Relaxed crystal structures

Gd3CuO6 (P-1), relaxed in HSE06:
{"group": "P-1", "cell": {"a": 3.668, "b": 5.45, "c": 6.863, "alpha": 91.47, "beta": 102.27, "gamma": 91.1}, "sites": [["Gd", "1a", 0, 0, 0], ["Gd", "2i", 0.392, 0.4703, 0.7291], ["Cu", "1b", 0, 0, 0.5], ["O", "2i", 0.1184, 0.8001, 0.3063], ["O", "2i", 0.1422, 0.28, 0.382], ["O", "2i", 0.4849, 0.7429, 0.9831]]}

Gd12YCu3O24 (P-1), relaxed in HSE06:
{"group": "P-1", "cell": {"a": 7.209, "b": 11.123, "c": 7.058, "alpha": 90.34, "beta": 102.54, "gamma": 90.99}, "sites": [["Y", "1b", 0, 0, 0.5], ["Cu", "1f", 0.5, 0, 0.5], ["Cu", "1g", 0, 0.5, 0.5], ["Cu", "1h", 0.5, 0.5, 0.5], ["Gd", "1a", 0, 0, 0], ["Gd", "1d", 0.5, 0, 0], ["Gd", "1c", 0, 0.5, 0], ["Gd", "1e", 0.5, 0.5, 0], ["Gd", "2i", 0.2003, 0.245, 0.7384], ["Gd", "2i", 0.698, 0.234, 0.7377], ["Gd", "2i", 0.192, 0.7267, 0.7293], ["Gd", "2i", 0.6911, 0.7323, 0.7271], ["O", "2i", 0.0578, 0.4113, 0.3022], ["O", "2i", 0.5614, 0.4083, 0.3058], ["O", "2i", 0.0495, 0.8855, 0.2721], ["O", "2i", 0.5721, 0.9075, 0.3108], ["O", "2i", 0.0804, 0.1636, 0.3767], ["O", "2i", 0.5963, 0.1408, 0.4093], ["O", "2i", 0.0706, 0.6426, 0.3916], ["O", "2i", 0.5705, 0.6425, 0.3912], ["O", "2i", 0.2431, 0.3728, 0.9836], ["O", "2i", 0.7411, 0.3711, 0.9795], ["O", "2i", 0.2444, 0.8714, 0.9688], ["O", "2i", 0.731, 0.8691, 0.9697]]}

SrCeGd11Cu3O24 (P-1), relaxed in HSE06:
{"group": "P-1", "cell": {"a": 7.209, "b": 11.183, "c": 7.099, "alpha": 89.83, "beta": 102.75, "gamma": 91.05}, "sites": [["Sr", "1b", 0, 0, 0.5], ["Cu", "1f", 0.5, 0, 0.5], ["Cu", "1g", 0, 0.5, 0.5], ["Cu", "1h", 0.5, 0.5, 0.5], ["Ce", "1a", 0, 0, 0], ["Gd", "1d", 0.5, 0, 0], ["Gd", "1c", 0, 0.5, 0], ["Gd", "1e", 0.5, 0.5, 0], ["Gd", "2i", 0.1977, 0.2456, 0.7328], ["Gd", "2i", 0.6966, 0.2359, 0.7393], ["Gd", "2i", 0.1856, 0.7247, 0.7222], ["Gd", "2i", 0.686, 0.7308, 0.7252], ["O", "2i", 0.0568, 0.4167, 0.3007], ["O", "2i", 0.5634, 0.4111, 0.3068], ["O", "2i", 0.0513, 0.881, 0.2507], ["O", "2i", 0.5609, 0.9077, 0.3042], ["O", "2i", 0.0925, 0.1811, 0.3928], ["O", "2i", 0.5956, 0.1424, 0.4115], ["O", "2i", 0.0733, 0.643, 0.3942], ["O", "2i", 0.5695, 0.6427, 0.3932], ["O", "2i", 0.2433, 0.3718, 0.9812], ["O", "2i", 0.7405, 0.3691, 0.9817], ["O", "2i", 0.2333, 0.8772, 0.9539], ["O", "2i", 0.7351, 0.8743, 0.9632]]}

SrCeGd11Cu3O24 (P1), relaxed in HSE06:
{"group": "P1", "cell": {"a": 7.025, "b": 7.291, "c": 11.098, "alpha": 90.88, "beta": 90.12, "gamma": 102.58}, "sites": [["Sr", "1a", 0.0231, 0.0289, 0.9949], ["Ce", "1a", 0.4931, 0.934, 0.0241], ["Gd", "1a", 0.1861, 0.113, 0.7209], ["Gd", "1a", 0.1915, 0.624, 0.7389], ["Gd", "1a", 0.2205, 0.1333, 0.2617], ["Gd", "1a", 0.1991, 0.6289, 0.2457], ["Gd", "1a", 0.4425, 0.4261, 0.0012], ["Gd", "1a", 0.483, 0.4395, 0.5119], ["Gd", "1a", 0.4979, 0.9343, 0.5149], ["Gd", "1a", 0.7231, 0.2378, 0.7738], ["Gd", "1a", 0.7347, 0.7371, 0.7734], ["Gd", "1a", 0.7444, 0.2418, 0.2716], ["Gd", "1a", 0.7332, 0.7374, 0.2687], ["Cu", "1a", 0.9549, 0.435, 0.0083], ["Cu", "1a", 0.9688, 0.4303, 0.5059], ["Cu", "1a", 0.9678, 0.9286, 0.4968], ["O", "1a", 0.057, 0.3444, 0.8674], ["O", "1a", 0.0589, 0.8402, 0.8227], ["O", "1a", 0.0696, 0.8595, 0.354], ["O", "1a", 0.0779, 0.3563, 0.3643], ["O", "1a", 0.1388, 0.3541, 0.1023], ["O", "1a", 0.1635, 0.3717, 0.5983], ["O", "1a", 0.1734, 0.8781, 0.5823], ["O", "1a", 0.2166, 0.8883, 0.1277], ["O", "1a", 0.4028, 0.1529, 0.8881], ["O", "1a", 0.4309, 0.6782, 0.8859], ["O", "1a", 0.451, 0.6759, 0.3812], ["O", "1a", 0.4616, 0.1752, 0.385], ["O", "1a", 0.4854, 0.1911, 0.6396], ["O", "1a", 0.4869, 0.6867, 0.6399], ["O", "1a", 0.4914, 0.2125, 0.1394], ["O", "1a", 0.4806, 0.6684, 0.1354], ["O", "1a", 0.7271, 0.9919, 0.8884], ["O", "1a", 0.754, 0.4837, 0.914], ["O", "1a", 0.7776, 0.9914, 0.4047], ["O", "1a", 0.7786, 0.4949, 0.4119], ["O", "1a", 0.7736, -0.0057, 0.1485], ["O", "1a", 0.8475, -0.0002, 0.637], ["O", "1a", 0.8534, 0.4987, 0.6468], ["O", "1a", 0.869, 0.521, 0.1513]]}

BaCeGd11Cu3O24 (P1), relaxed in HSE06:
{"group": "P1", "cell": {"a": 7.071, "b": 7.321, "c": 11.146, "alpha": 90.9, "beta": 90, "gamma": 102.56}, "sites": [["Ba", "1a", 0.0304, 0.0257, 0.9969], ["Ce", "1a", 0.4964, 0.9312, 0.027], ["Gd", "1a", 0.1869, 0.1132, 0.7172], ["Gd", "1a", 0.1912, 0.6205, 0.7387], ["Gd", "1a", 0.2255, 0.1336, 0.2658], ["Gd", "1a", 0.2027, 0.6261, 0.2476], ["Gd", "1a", 0.4455, 0.4283, 0.0014], ["Gd", "1a", 0.4903, 0.4402, 0.5145], ["Gd", "1a", 0.4998, 0.9338, 0.516], ["Gd", "1a", 0.7194, 0.2384, 0.7758], ["Gd", "1a", 0.7335, 0.7373, 0.7717], ["Gd", "1a", 0.7432, 0.2425, 0.2718], ["Gd", "1a", 0.7327, 0.7358, 0.2708], ["Cu", "1a", 0.956, 0.4418, 0.0079], ["Cu", "1a", 0.9684, 0.4277, 0.5052], ["Cu", "1a", 0.9667, 0.9298, 0.4955], ["O", "1a", 0.0541, 0.3518, 0.8656], ["O", "1a", 0.0568, 0.8367, 0.8142], ["O", "1a", 0.0665, 0.8609, 0.3531], ["O", "1a", 0.0745, 0.3523, 0.3636], ["O", "1a", 0.143, 0.3684, 0.1014], ["O", "1a", 0.1647, 0.3721, 0.5966], ["O", "1a", 0.1753, 0.8833, 0.5782], ["O", "1a", 0.2306, 0.8846, 0.1372], ["O", "1a", 0.4073, 0.159, 0.8849], ["O", "1a", 0.4277, 0.679, 0.8873], ["O", "1a", 0.4524, 0.6728, 0.3831], ["O", "1a", 0.4641, 0.1764, 0.3865], ["O", "1a", 0.4863, 0.1899, 0.6391], ["O", "1a", 0.4867, 0.6861, 0.6405], ["O", "1a", 0.4892, 0.2141, 0.1401], ["O", "1a", 0.486, 0.6665, 0.1364], ["O", "1a", 0.7216, 0.9892, 0.8868], ["O", "1a", 0.7542, 0.488, 0.9142], ["O", "1a", 0.7753, 0.9902, 0.4047], ["O", "1a", 0.7798, 0.4935, 0.4118], ["O", "1a", 0.763, 0.9928, 0.151], ["O", "1a", 0.8466, 0.999, 0.636], ["O", "1a", 0.8504, 0.4954, 0.6449], ["O", "1a", 0.8697, 0.5238, 0.1516]]}

BaGd12Cu3O23F (P1), relaxed in HSE06:
{"group": "P1", "cell": {"a": 7.023, "b": 7.382, "c": 11.178, "alpha": 90.3, "beta": 90.72, "gamma": 102.77}, "sites": [["Ba", "1a", 0.0334, 0.0412, 0.9991], ["Gd", "1a", 0.4994, 0.9378, 0.0332], ["Gd", "1a", 0.194, 0.126, 0.7164], ["Gd", "1a", 0.1908, 0.614, 0.7303], ["Gd", "1a", 0.2205, 0.1277, 0.2678], ["Gd", "1a", 0.2062, 0.6275, 0.2453], ["Gd", "1a", 0.4499, 0.4359, 0.0049], ["Gd", "1a", 0.4997, 0.4399, 0.5117], ["Gd", "1a", 0.4954, 0.9309, 0.5127], ["Gd", "1a", 0.7157, 0.2406, 0.7785], ["Gd", "1a", 0.7121, 0.7378, 0.7763], ["Gd", "1a", 0.743, 0.2447, 0.2702], ["Gd", "1a", 0.7398, 0.7411, 0.2715], ["Cu", "1a", 0.9544, 0.4478, 0.0061], ["Cu", "1a", 0.9705, 0.4259, 0.5028], ["Cu", "1a", 0.9694, 0.9232, 0.5048], ["O", "1a", 0.048, 0.357, 0.8629], ["F", "1a", 0.055, 0.8277, 0.825], ["O", "1a", 0.0787, 0.859, 0.366], ["O", "1a", 0.0774, 0.3525, 0.3634], ["O", "1a", 0.1426, 0.3756, 0.0989], ["O", "1a", 0.1694, 0.3709, 0.5968], ["O", "1a", 0.1742, 0.8739, 0.5961], ["O", "1a", 0.2143, 0.8837, 0.1419], ["O", "1a", 0.4014, 0.17, 0.8798], ["O", "1a", 0.4199, 0.6739, 0.8792], ["O", "1a", 0.4581, 0.6744, 0.3834], ["O", "1a", 0.4666, 0.175, 0.3875], ["O", "1a", 0.4865, 0.1875, 0.6358], ["O", "1a", 0.4846, 0.6807, 0.637], ["O", "1a", 0.4836, 0.2157, 0.1417], ["O", "1a", 0.4892, 0.6693, 0.1385], ["O", "1a", 0.7265, 0.9912, 0.8829], ["O", "1a", 0.753, 0.4968, 0.9113], ["O", "1a", 0.7811, 0.987, 0.4108], ["O", "1a", 0.7845, 0.4939, 0.4084], ["O", "1a", 0.7785, 1.0017, 0.1576], ["O", "1a", 0.8516, 0.9927, 0.6426], ["O", "1a", 0.8497, 0.4934, 0.6406], ["O", "1a", 0.865, 0.5219, 0.1495]]}

SrGd11Cu3ZrO24 (P1), relaxed in HSE06:
{"group": "P1", "cell": {"a": 7.027, "b": 7.227, "c": 11.025, "alpha": 90.9, "beta": 89.73, "gamma": 102.32}, "sites": [["Sr", "1a", 0.0251, 0.0192, 0.9966], ["Zr", "1a", 0.5023, 0.934, 0.0303], ["Gd", "1a", 0.1852, 0.1123, 0.7237], ["Gd", "1a", 0.1889, 0.6246, 0.7415], ["Gd", "1a", 0.2302, 0.1361, 0.2603], ["Gd", "1a", 0.2019, 0.6324, 0.2444], ["Gd", "1a", 0.4379, 0.423, -0.0007], ["Gd", "1a", 0.4875, 0.4402, 0.5147], ["Gd", "1a", 0.4989, 0.9348, 0.5162], ["Gd", "1a", 0.7226, 0.2316, 0.7761], ["Gd", "1a", 0.7281, 0.7372, 0.778], ["Gd", "1a", 0.7491, 0.2419, 0.2703], ["Gd", "1a", 0.7307, 0.7352, 0.2678], ["Cu", "1a", 0.9553, 0.4331, 0.0083], ["Cu", "1a", 0.9696, 0.4299, 0.5061], ["Cu", "1a", 0.9678, 0.9303, 0.496], ["O", "1a", 0.0592, 0.3418, 0.8673], ["O", "1a", 0.0481, 0.8377, 0.8207], ["O", "1a", 0.0708, 0.8629, 0.3513], ["O", "1a", 0.0792, 0.3556, 0.3633], ["O", "1a", 0.1379, 0.3501, 0.1032], ["O", "1a", 0.1644, 0.3718, 0.5986], ["O", "1a", 0.1734, 0.8796, 0.5812], ["O", "1a", 0.2317, 0.8923, 0.1241], ["O", "1a", 0.3954, 0.1359, 0.8956], ["O", "1a", 0.4239, 0.6906, 0.8933], ["O", "1a", 0.4507, 0.6751, 0.3815], ["O", "1a", 0.4671, 0.1777, 0.3851], ["O", "1a", 0.4844, 0.1908, 0.6435], ["O", "1a", 0.4846, 0.6868, 0.643], ["O", "1a", 0.5003, 0.2101, 0.1358], ["O", "1a", 0.4838, 0.6728, 0.1322], ["O", "1a", 0.7215, 0.9905, 0.8971], ["O", "1a", 0.7518, 0.4808, 0.9148], ["O", "1a", 0.7777, 0.9914, 0.4034], ["O", "1a", 0.7807, 0.4966, 0.4116], ["O", "1a", 0.7587, -0.012, 0.1435], ["O", "1a", 0.8435, 0.0007, 0.6375], ["O", "1a", 0.8502, 0.4961, 0.6474], ["O", "1a", 0.8736, 0.5252, 0.1509]]}

SrGd11Cu3ThO24 (P1), relaxed in HSE06:
{"group": "P1", "cell": {"a": 7.025, "b": 7.329, "c": 11.134, "alpha": 90.73, "beta": 90.66, "gamma": 102.7}, "sites": [["Sr", "1a", 0.0216, 0.0342, 0.994], ["Th", "1a", 0.4888, 0.9343, 0.0215], ["Gd", "1a", 0.1876, 0.1129, 0.7193], ["Gd", "1a", 0.1939, 0.6251, 0.7371], ["Gd", "1a", 0.215, 0.1311, 0.2623], ["Gd", "1a", 0.1964, 0.6277, 0.2462], ["Gd", "1a", 0.4415, 0.4274, 0.0014], ["Gd", "1a", 0.4812, 0.4394, 0.5107], ["Gd", "1a", 0.4989, 0.9343, 0.5144], ["Gd", "1a", 0.7251, 0.2434, 0.773], ["Gd", "1a", 0.7391, 0.739, 0.7714], ["Gd", "1a", 0.7414, 0.2419, 0.2724], ["Gd", "1a", 0.733, 0.7372, 0.2694], ["Cu", "1a", 0.9536, 0.4367, 0.0089], ["Cu", "1a", 0.9685, 0.4304, 0.5057], ["Cu", "1a", 0.968, 0.9273, 0.4968], ["O", "1a", 0.0574, 0.3494, 0.8688], ["O", "1a", 0.067, 0.8422, 0.8246], ["O", "1a", 0.0681, 0.8575, 0.3557], ["O", "1a", 0.0762, 0.3563, 0.3652], ["O", "1a", 0.1377, 0.3555, 0.1028], ["O", "1a", 0.1638, 0.3721, 0.5985], ["O", "1a", 0.1746, 0.8772, 0.5832], ["O", "1a", 0.2046, 0.8862, 0.1309], ["O", "1a", 0.4046, 0.1606, 0.885], ["O", "1a", 0.4346, 0.6752, 0.8828], ["O", "1a", 0.4511, 0.6764, 0.3812], ["O", "1a", 0.4596, 0.1743, 0.3848], ["O", "1a", 0.4865, 0.1912, 0.6379], ["O", "1a", 0.489, 0.6862, 0.6384], ["O", "1a", 0.4857, 0.2124, 0.1401], ["O", "1a", 0.4772, 0.666, 0.1366], ["O", "1a", 0.7319, 0.9951, 0.8816], ["O", "1a", 0.7535, 0.4859, 0.914], ["O", "1a", 0.7775, 0.9908, 0.4041], ["O", "1a", 0.7767, 0.4937, 0.4116], ["O", "1a", 0.7738, 0.996, 0.1486], ["O", "1a", 0.8501, 0.9985, 0.6355], ["O", "1a", 0.8559, 0.5008, 0.646], ["O", "1a", 0.8647, 0.5178, 0.152]]}

KGd11BiCu3O24 (P1), relaxed in HSE06:
{"group": "P1", "cell": {"a": 7.065, "b": 7.339, "c": 10.991, "alpha": 90, "beta": 90.33, "gamma": 102.54}, "sites": [["K", "1a", 0.0172, 0.0107, 1.0072], ["Bi", "1a", 0.493, 0.9167, 0.0139], ["Gd", "1a", 0.1806, 0.1016, 0.7255], ["Gd", "1a", 0.1873, 0.6193, 0.7348], ["Gd", "1a", 0.2321, 0.154, 0.2658], ["Gd", "1a", 0.2027, 0.6387, 0.2441], ["Gd", "1a", 0.4273, 0.4195, -0.0001], ["Gd", "1a", 0.4861, 0.4375, 0.5165], ["Gd", "1a", 0.5053, 0.9349, 0.519], ["Gd", "1a", 0.7353, 0.2353, 0.7764], ["Gd", "1a", 0.7406, 0.731, 0.7744], ["Gd", "1a", 0.7422, 0.2547, 0.2728], ["Gd", "1a", 0.7238, 0.7365, 0.2662], ["Cu", "1a", 0.9561, 0.4397, 0.0071], ["Cu", "1a", 0.9688, 0.4319, 0.5051], ["Cu", "1a", 0.9691, 0.9307, 0.4907], ["O", "1a", 0.0652, 0.3486, 0.8656], ["O", "1a", 0.0564, 0.8312, 0.8158], ["O", "1a", 0.0624, 0.8642, 0.3435], ["O", "1a", 0.0753, 0.3655, 0.3632], ["O", "1a", 0.1348, 0.3663, 0.1048], ["O", "1a", 0.1625, 0.3672, 0.5967], ["O", "1a", 0.1775, 0.8831, 0.5765], ["O", "1a", 0.2694, 0.9217, 0.1345], ["O", "1a", 0.4081, 0.1297, 0.9087], ["O", "1a", 0.4158, 0.6896, 0.8899], ["O", "1a", 0.4514, 0.6777, 0.3823], ["O", "1a", 0.4642, 0.1721, 0.3962], ["O", "1a", 0.4848, 0.1897, 0.6524], ["O", "1a", 0.4878, 0.6796, 0.6438], ["O", "1a", 0.4924, 0.3111, 0.1738], ["O", "1a", 0.4831, 0.6756, 0.124], ["O", "1a", 0.7192, 0.978, 0.887], ["O", "1a", 0.7444, 0.4755, 0.9111], ["O", "1a", 0.7768, 0.9912, 0.3994], ["O", "1a", 0.7771, 0.5008, 0.4128], ["O", "1a", 0.7157, 1.008, 0.1426], ["O", "1a", 0.849, 0.998, 0.6341], ["O", "1a", 0.8545, 0.4957, 0.6467], ["O", "1a", 0.8862, 0.548, 0.1465]]}

SrCeGd11Cu3O24 (P1), relaxed in r2SCAN:
{"group": "P1", "cell": {"a": 6.97, "b": 7.332, "c": 11.139, "alpha": 90.77, "beta": 90.42, "gamma": 102.88}, "sites": [["Sr", "1a", 0.0288, 0.0313, 0.9942], ["Gd", "1a", 0.4986, 0.9365, 0.0291], ["Gd", "1a", 0.1882, 0.1159, 0.7211], ["Gd", "1a", 0.1926, 0.6207, 0.7382], ["Gd", "1a", 0.2136, 0.1289, 0.2596], ["Gd", "1a", 0.2024, 0.6295, 0.2433], ["Gd", "1a", 0.4442, 0.4261, 0.0029], ["Gd", "1a", 0.4729, 0.4356, 0.5044], ["Gd", "1a", 0.498, 0.9365, 0.5113], ["Gd", "1a", 0.7175, 0.2383, 0.7751], ["Ce", "1a", 0.7334, 0.7379, 0.7717], ["Gd", "1a", 0.7453, 0.2433, 0.2699], ["Gd", "1a", 0.7389, 0.7398, 0.2676], ["Cu", "1a", 0.9556, 0.4345, 0.0088], ["Cu", "1a", 0.968, 0.4317, 0.5068], ["Cu", "1a", 0.9698, 0.9259, 0.4987], ["O", "1a", 0.0584, 0.3456, 0.8671], ["O", "1a", 0.0493, 0.8324, 0.823], ["O", "1a", 0.0761, 0.8569, 0.3589], ["O", "1a", 0.0867, 0.3602, 0.3687], ["O", "1a", 0.1391, 0.3526, 0.1038], ["O", "1a", 0.1615, 0.3704, 0.6021], ["O", "1a", 0.1745, 0.8725, 0.588], ["O", "1a", 0.206, 0.8847, 0.1322], ["O", "1a", 0.4036, 0.1579, 0.8823], ["O", "1a", 0.4382, 0.6712, 0.878], ["O", "1a", 0.4553, 0.6802, 0.3812], ["O", "1a", 0.4606, 0.173, 0.3839], ["O", "1a", 0.4846, 0.1929, 0.6355], ["O", "1a", 0.4909, 0.6853, 0.6377], ["O", "1a", 0.4888, 0.2141, 0.1405], ["O", "1a", 0.4835, 0.6655, 0.136], ["O", "1a", 0.733, 0.9881, 0.88], ["O", "1a", 0.7551, 0.4861, 0.9134], ["O", "1a", 0.7835, 0.9952, 0.404], ["O", "1a", 0.7779, 0.4957, 0.4112], ["O", "1a", 0.7856, 0.9997, 0.1511], ["O", "1a", 0.8429, 0.9971, 0.6373], ["O", "1a", 0.851, 0.5034, 0.6482], ["O", "1a", 0.8674, 0.5188, 0.1518]]}
